Relaxed structures: TiSi2 on AlGaSb2(001)

The contact is strained to fit the semiconductor's face, in one or more orientations, and the learned potential PET-MAD chose the terminations. DFT then relaxed each cell, with the semiconductor's middle held.

A periodic cell with two interfaces (Al16Ga22Sb37Si41Ti24), relaxed in r2SCAN:
140
Lattice="-8.7165 0 0 -4.3582 -8.7165 0 -0.5643 -3.6377 41.1501" pbc="T T T"
Sb -6.537 -4.358 0
Sb -2.179 -4.358 0
Sb -6.537 0 0
Sb -2.179 0 0
Al -10.896 -6.537 1.544
Al -6.537 -6.537 1.544
Al -6.537 -2.179 1.544
Al -2.179 -2.179 1.544
Sb -8.716 -6.537 3.088
Sb -4.358 -6.537 3.088
Sb -8.716 -2.179 3.088
Sb -4.358 -2.179 3.088
Ga -8.716 -8.716 4.62
Ga -4.358 -8.716 4.62
Ga -8.716 -4.358 4.62
Ga -4.358 -4.358 4.62
Sb -10.896 -8.716 6.152
Sb -6.537 -8.716 6.152
Sb -6.537 -4.358 6.152
Sb -2.179 -4.358 6.152
Al -10.886 -6.495 7.686
Al -6.533 -6.535 7.736
Al -6.478 -2.228 7.677
Al -2.181 -2.177 7.715
Sb -8.659 -2.208 9.19
Sb -8.737 -6.521 9.283
Sb -4.318 -6.514 9.266
Sb -4.342 -2.234 9.291
Ga -12.099 -8.737 10.381
Ga -9.599 -8.752 10.485
Ga -8.747 -4.329 10.841
Ga -4.239 -4.398 10.934
Sb -6.489 -4.506 12.522
Sb -2.055 -3.984 12.68
Sb -4.442 -9.011 12.789
Sb -8.722 -8.554 13.012
Ga -6.739 -2.099 13.73
Si -4.519 -6.639 13.925
Ti -8.826 -5.915 14.202
Ti -2.275 -1.561 14.159
Ti -4.431 -4.021 14.592
Ti -11.046 -8.245 14.654
Si -6.696 -7.454 14.841
Si -8.89 -3.14 14.902
Si -4.55 -1.397 15.335
Si -2.376 -5.664 15.357
Si -6.663 -4.966 15.605
Si -4.465 -9.34 15.652
Si -2.351 -3.099 16.136
Si -8.907 -7.403 16.186
Ti -4.535 -6.62 16.415
Ti -6.724 -2.279 16.386
Ti -6.739 -9.085 16.861
Ti -8.921 -4.739 16.895
Si -4.56 -3.945 17.145
Si -11.076 -8.303 17.171
Si -6.77 -6.405 17.688
Si -8.942 -2.055 17.694
Si -8.929 -10.072 17.903
Si -2.39 -5.713 17.902
Si -4.58 -8.134 18.444
Si -6.753 -3.764 18.436
Ti -8.957 -7.371 18.695
Ti -2.418 -3.024 18.688
Ti -11.151 -9.81 19.219
Ti -4.612 -5.446 19.236
Si -6.791 -9.039 19.437
Si -8.983 -4.681 19.462
Si -11.174 -7.098 19.992
Si -4.633 -2.731 20.009
Si -6.809 -6.43 20.205
Si -8.984 -2.062 20.201
Si -8.99 -8.852 20.766
Si -2.45 -4.49 20.8
Ti -4.65 -8.066 20.977
Ti -6.825 -3.719 20.994
Ti -6.847 -10.516 21.511
Ti -9.017 -6.149 21.543
Si -11.199 -9.747 21.777
Si -4.679 -5.372 21.789
Si -6.878 -7.817 22.308
Si -9.047 -3.439 22.302
Si -11.243 -7.1 22.483
Si -4.688 -2.772 22.518
Si -4.693 -9.542 23.018
Si -6.896 -5.18 23.095
Ti -9.068 -8.79 23.301
Ti -2.528 -4.413 23.386
Ti -4.722 -6.83 23.88
Ti -6.876 -2.473 23.883
Si -6.869 -10.417 24.03
Si -9.045 -6.155 24.091
Si -11.331 -8.387 24.56
Si -4.792 -4.076 24.706
Si -6.958 -7.782 24.813
Si -9.025 -3.464 24.784
Si -8.998 -10.329 25.442
Ti -4.821 -9.491 25.482
Si -2.656 -5.984 25.47
Ti -6.94 -5.198 25.59
Ti -2.522 -3.186 26.083
Ti -9.233 -7.703 26.159
Ga -11.148 -9.802 26.526
Ga -9.41 -5.182 26.734
Ga -7.099 -9.317 26.784
Sb -4.809 -6.909 26.773
Ga -4.853 -4.162 27.239
Ga -8.878 -2.56 27.332
Sb -10.733 -7.961 28.775
Sb -6.97 -3.686 28.836
Sb -2.681 -3.609 28.873
Sb -7.846 -8.016 29.021
Al -11.302 -10.128 30.34
Al -2.645 -5.836 30.344
Al -7.161 -5.834 30.419
Al -7.218 -10.182 30.466
Sb -4.885 -10.134 31.811
Sb -4.889 -5.879 31.846
Sb -9.283 -5.765 32.009
Sb -9.301 -10.233 32.076
Ga -4.914 -8.014 33.444
Ga -9.282 -7.982 33.497
Ga -4.927 -3.734 33.486
Ga -9.276 -3.554 33.46
Sb -11.46 -7.996 34.998
Sb -7.102 -7.996 34.998
Sb -7.102 -3.638 34.998
Sb -2.743 -3.638 34.998
Al -11.46 -10.175 36.542
Al -7.102 -10.175 36.542
Al -7.102 -5.817 36.542
Al -2.743 -5.817 36.542
Sb -9.281 -10.175 38.086
Sb -4.923 -10.175 38.086
Sb -9.281 -5.817 38.086
Sb -4.923 -5.817 38.086
Ga -9.281 -7.996 39.618
Ga -4.923 -7.996 39.618
Ga -9.281 -3.638 39.618
Ga -4.923 -3.638 39.618

A periodic cell with two interfaces (Al8Ga8Sb15Si23Ti13), relaxed in r2SCAN:
67
Lattice="4.3582 4.3582 0 -4.3582 4.3582 0 3.0409 0.0745 37.1693" pbc="T T T"
Sb -2.179 4.358 0
Sb 2.179 4.358 0
Al 2.179 2.179 1.544
Al 2.179 6.537 1.544
Sb 0 2.179 3.088
Sb 0 6.537 3.088
Ga 0 4.358 4.62
Ga 4.358 4.358 4.62
Sb -2.179 4.358 6.152
Sb 2.179 4.358 6.152
Al 2.114 2.187 7.7
Al 2.195 6.528 7.712
Sb -0.015 2.396 9.288
Sb -0.003 6.52 9.267
Ga 4.547 4.295 10.948
Ti -1.373 4.49 10.862
Ga 1.272 4.827 11.211
Ti 0.671 2.298 12.068
Si -1.072 6.586 12.21
Si 2.393 6.845 12.247
Ti 2.98 4.523 13.231
Si -0.123 4.434 13.319
Si -2.815 4.557 13.3
Ti 0.715 6.694 14.351
Si -0.572 2.313 14.484
Si 2.085 2.37 14.477
Ti -1.417 4.525 15.609
Si 4.334 4.496 15.641
Si 1.551 4.55 15.617
Ti 0.76 2.346 16.782
Si -0.656 6.695 16.778
Si 2.184 6.707 16.772
Si 1.55 0.174 17.959
Si -0.035 4.524 17.956
Ti 2.934 4.525 17.954
Si -0.65 2.344 19.135
Si 2.154 2.348 19.132
Ti 0.755 6.703 19.125
Ti -1.428 4.527 20.287
Si 1.535 4.506 20.29
Si 4.341 4.549 20.288
Si 3.757 2.367 21.441
Si 2.122 6.682 21.429
Ti 0.77 2.34 21.534
Si -0.068 4.547 22.598
Si 5.943 4.501 22.619
Ti 2.936 4.523 22.715
Si 2.389 2.238 23.734
Si 3.467 6.841 23.681
Ti 0.777 6.682 23.761
Si 1.287 4.444 24.8
Ti -1.402 4.537 25.061
Sb 4.302 4.416 25.314
Al 0.954 2.4 26.176
Al 0.955 6.433 26.447
Sb 3.062 2.166 27.925
Sb 3.161 6.706 27.935
Ga 3.058 4.439 29.438
Ga -1.334 4.437 29.543
Sb 0.862 4.433 31.017
Sb 5.22 4.433 31.017
Al 0.862 2.254 32.561
Al 0.862 6.612 32.561
Sb 3.041 2.254 34.106
Sb 3.041 6.612 34.106
Ga -1.317 4.433 35.638
Ga 3.041 4.433 35.638

A periodic cell with two interfaces (Al16Ga20Sb36Si47Ti26), relaxed in r2SCAN:
145
Lattice="-8.7165 0 0 -4.3582 -8.7165 0 -2.8512 1.1379 41.6493" pbc="T T T"
Sb -6.537 -4.358 0
Sb -2.179 -4.358 0
Sb -6.537 0 0
Sb -2.179 0 0
Al -10.896 -6.537 1.544
Al -6.537 -6.537 1.544
Al -6.537 -2.179 1.544
Al -2.179 -2.179 1.544
Sb -8.717 -6.537 3.088
Sb -4.358 -6.537 3.088
Sb -8.717 -2.179 3.088
Sb -4.358 -2.179 3.088
Ga -8.716 -4.358 4.62
Ga -4.358 -4.358 4.62
Ga -8.716 0 4.62
Ga -4.358 0 4.62
Sb -10.896 -4.358 6.152
Sb -6.537 -4.358 6.152
Sb -6.537 0 6.152
Sb -2.179 0 6.152
Al -10.905 -6.532 7.705
Al -6.557 -6.542 7.715
Al -6.526 -2.172 7.668
Al -2.17 -2.179 7.7
Sb -4.368 -6.506 9.244
Sb -8.679 -2.122 9.214
Sb -4.367 -2.1 9.231
Sb -8.742 -6.499 9.303
Ga -4.774 -4.28 10.724
Ga -9.02 -4.263 10.777
Ga -8.261 0.05 10.783
Ga -4.049 0.046 10.856
Sb -11.372 -4.589 12.237
Sb -1.679 -0.275 12.288
Sb -6.972 -4.778 12.444
Sb -6.088 -0.454 12.503
Ti -9.238 -3.092 13.48
Ti -7.775 -7.304 14.197
Ti -5.696 -2.931 14.199
Si -4.998 -7.336 14.313
Si -2.982 -2.911 14.287
Si -10.698 -7.342 14.358
Si -9.319 -5.371 14.772
Ti -12.185 -5.361 14.876
Si -6.203 -5.352 14.938
Si -7.649 -1.458 14.925
Si -4.191 -0.938 14.871
Ti -10.176 -0.96 14.956
Si -7.301 -3.594 16.319
Ti -12.254 -8.002 16.436
Si -9.424 -7.951 16.422
Ti -10.137 -3.608 16.426
Si -6.49 -7.952 16.547
Si -4.273 -3.634 16.547
Ti -7.917 -5.958 17.03
Ti -5.763 -1.618 16.984
Si -10.783 -5.965 17.093
Si -4.988 -5.98 17.086
Si -2.905 -1.6 17.06
Si -8.691 -1.612 17.19
Si -8.64 -4.266 18.798
Si -11.566 -4.242 18.758
Ti -5.761 -4.22 18.762
Si -9.417 0.129 18.795
Si -6.453 0.094 18.765
Ti -3.562 0.136 18.793
Ti -12.274 -6.606 19.336
Si -9.405 -6.586 19.323
Si -7.223 -2.22 19.31
Si -6.476 -6.57 19.362
Ti -10.101 -2.242 19.358
Si -4.292 -2.23 19.367
Si -7.198 -4.876 21.032
Ti -10.102 -4.848 21.037
Ti -7.923 -0.498 21.043
Si -5.025 -0.517 21.03
Si -4.282 -4.879 21.056
Si -2.097 -0.522 21.085
Si -13.752 -7.198 21.603
Si -10.802 -7.218 21.627
Ti -7.918 -7.235 21.612
Si -8.614 -2.862 21.64
Ti -5.742 -2.868 21.616
Si -11.58 -2.845 21.605
Si -11.562 -5.482 23.245
Si -8.617 -5.494 23.322
Si -9.391 -1.128 23.258
Ti -5.733 -5.491 23.367
Si -6.447 -1.141 23.352
Ti -3.568 -1.124 23.372
Ti -12.274 -7.822 23.886
Si -9.373 -7.818 23.86
Ti -10.077 -3.492 23.919
Si -7.188 -3.489 23.892
Si -6.421 -7.861 24.002
Si -4.226 -3.515 24.003
Ti -10.107 -6.06 25.528
Si -7.388 -6.073 25.548
Si -10.656 -1.707 25.548
Ti -7.892 -1.719 25.54
Si -5.111 -1.723 25.467
Si -12.882 -6.058 25.604
Si -9.389 0.283 26.045
Si -6.538 0.356 26.044
Si -11.542 -4.088 26.082
Si -8.595 -4.088 26.117
Ti -5.694 -4.116 26.252
Ti -3.511 0.182 26.266
Ga -5.934 -6.609 27.491
Ga -11.982 -2.313 27.725
Ti -5.699 -1.081 27.837
Ga -10.954 -6.796 28.039
Ga -7.898 -2.574 27.995
Sb -8.647 -7.703 29.189
Sb -5.402 -3.504 29.17
Sb -13.205 -7.491 29.492
Sb -9.931 -3.169 29.48
Al -9.419 -5.493 30.738
Al -5.032 -1.128 30.771
Al -9.394 -1.019 30.936
Al -13.702 -5.433 31.054
Sb -7.274 -5.376 32.401
Sb -11.61 -1.021 32.423
Sb -7.173 -1.04 32.413
Sb -11.484 -5.387 32.484
Ga -11.563 -7.587 33.974
Ga -7.237 -7.556 33.957
Ga -11.543 -3.185 33.976
Ga -7.211 -3.212 33.961
Sb -13.747 -7.579 35.497
Sb -9.388 -7.579 35.497
Sb -9.388 -3.22 35.497
Sb -5.03 -3.22 35.497
Al -13.747 -5.399 37.041
Al -9.388 -5.399 37.041
Al -9.388 -1.041 37.041
Al -5.03 -1.041 37.041
Sb -11.568 -5.399 38.586
Sb -7.209 -5.399 38.586
Sb -11.568 -1.041 38.586
Sb -7.209 -1.041 38.586
Ga -11.568 -7.579 40.117
Ga -7.209 -7.579 40.117
Ga -11.568 -3.22 40.117
Ga -7.209 -3.22 40.117
